Relaxed structures from a DFT study of the gas-phase ligand exchange HfF4 + BH3 → HfHF3 + BH2F

They can include metastable forms and fragments. Learned potentials proposed many of the starting structures.

An intermediate (1 B, 4 F, 3 H and 1 Hf atoms, singlet), relaxed in ωB97X-D3(BJ):
9
pbc="F F F"
Hf 0.128 -0.709 0.745
F 1.344 -1.928 -0.058
F -1.387 -1.761 1.196
F 0.997 -0.135 2.332
F -0.939 1.123 0.373
B -0.192 0.947 -0.952
H -0.389 1.798 -1.758
H 0.995 0.86 -0.571
H -0.557 -0.194 -1.307
